Relaxed structures: K0.5Na0.5NbO3/BaSn0.5Ti0.5O3 on SrSnO3(001)

Each layer is strained to the substrate's lattice, and an alloy is one ordered cell. In a superlattice, the layers' middles were held while the interfaces relaxed.

Bulk BaSn0.5Ti0.5O3, strained in its (001) plane, started from a⁻a⁻c⁻ tilts (BaSn0.5Ti0.5O3), relaxed in r2SCAN:
{"group": "I4/mmm", "cell": {"a": 5.723, "c": 8.144}, "sites": [["Ba", "4d", 0, 0.5, 0.25], ["O", "4e", 0, 0, 0.2558], ["O", "8h", 0.2441, 0.2441, 0.5], ["Sn", "2a", 0, 0, 0], ["Ti", "2b", 0, 0, 0.5]]}

A superlattice of the two layers (11 Ba, 7 K, 6 Na, 13 Nb, 72 O, 6 Sn and 5 Ti atoms), relaxed in r2SCAN:
120
Lattice="5.723 0 0 0 5.723 0 0.0009 0 48.048" pbc="T T T"
O 1.457 1.466 0.045
O 4.268 1.467 0.045
O 1.462 4.261 0.048
O 4.264 4.26 0.049
O 2.861 2.858 2.026
O 0.001 0.001 2.09
Ba 5.722 2.86 2.057
Ba 2.862 5.721 2.066
Ti 0.001 0 4.08
O 1.397 1.396 4.088
O 4.326 1.395 4.087
Sn 2.862 2.861 4.094
O 1.397 4.326 4.085
O 4.326 4.326 4.085
Ba 2.862 0 6.119
Ba 0 2.861 6.118
O 0 5.722 6.068
O 2.862 2.862 6.165
Sn 0 0 8.145
O 1.465 1.464 8.145
O 4.259 1.465 8.145
Ti 2.862 2.861 8.145
O 1.465 4.258 8.145
O 4.259 4.259 8.146
O 2.862 2.862 10.135
O 0 0 10.229
Ba 2.862 0 10.182
Ba 0 2.862 10.182
Ti 0 0 12.218
O 1.397 1.397 12.218
O 4.327 1.397 12.218
Sn 2.862 2.861 12.218
O 1.397 4.326 12.218
O 4.326 4.326 12.218
O 0.001 0 14.208
Ba 2.862 0 14.255
Ba 0.001 2.861 14.255
O 2.862 2.861 14.301
Sn 0.004 0 16.282
O 1.468 1.463 16.29
O 4.264 1.463 16.289
Ti 2.866 2.861 16.293
O 1.468 4.26 16.29
O 4.264 4.26 16.289
Ba 2.868 0 18.348
Ba 0.008 2.861 18.317
O 2.87 2.861 18.273
O 0.009 0 18.369
Ti 0.01 0 20.316
O 1.395 1.403 20.348
O 4.36 1.408 20.346
O 1.395 4.319 20.347
O 4.36 4.314 20.346
Sn 2.876 2.861 20.358
K 2.911 0 22.314
Ba 0.043 2.862 22.311
O 5.72 0 22.428
O 2.861 2.861 22.438
Nb 0.145 0 24.357
O 1.394 1.441 24.396
O 4.286 1.457 24.397
Nb 3.003 2.861 24.407
O 1.394 4.281 24.396
O 4.287 4.265 24.397
K 2.842 0 26.36
O 2.888 2.861 26.367
O 0.003 5.722 26.365
Na 5.598 2.863 26.469
Nb 5.54 0 28.314
O 4.325 1.434 28.327
O 1.435 1.453 28.331
Nb 2.666 2.861 28.34
O 1.432 4.265 28.331
O 4.321 4.292 28.327
K 2.809 0 30.313
O 2.926 2.861 30.294
O 0.011 5.722 30.301
Na 5.529 2.863 30.359
Nb 0.001 0 32.265
O 1.419 1.443 32.262
O 4.306 1.443 32.267
Nb 2.862 2.861 32.265
O 1.419 4.28 32.262
O 4.306 4.28 32.268
O 0.004 0 34.238
K 2.862 0 34.238
Na 0.003 2.863 34.238
O 2.858 2.861 34.238
Nb 0.001 0 36.21
O 1.419 1.443 36.213
O 4.306 1.443 36.208
Nb 2.862 2.861 36.21
O 1.419 4.28 36.213
O 4.306 4.28 36.208
K 2.862 0 38.183
O 5.72 0 38.183
O 2.867 2.862 38.183
Na 5.722 2.86 38.183
Nb 2.859 3.028 40.141
O 1.427 4.249 40.147
Nb 5.723 0.174 40.164
O 1.414 1.42 40.152
O 4.32 1.427 40.156
O 4.29 4.256 40.152
O 2.862 2.86 42.115
Na 5.705 2.871 42.101
O 0.003 5.712 42.119
K 2.862 5.715 42.118
O 1.443 1.456 44.077
O 4.295 1.469 44.073
Nb 2.862 2.684 44.058
O 1.407 4.279 44.087
O 4.31 4.287 44.085
Nb 0.001 5.525 44.111
O 0.001 0.078 46.017
Na 5.71 2.61 45.953
O 2.865 2.867 46.062
K 2.862 5.667 46.064
Nb 2.861 2.856 47.989
Sn 0 5.714 48.041
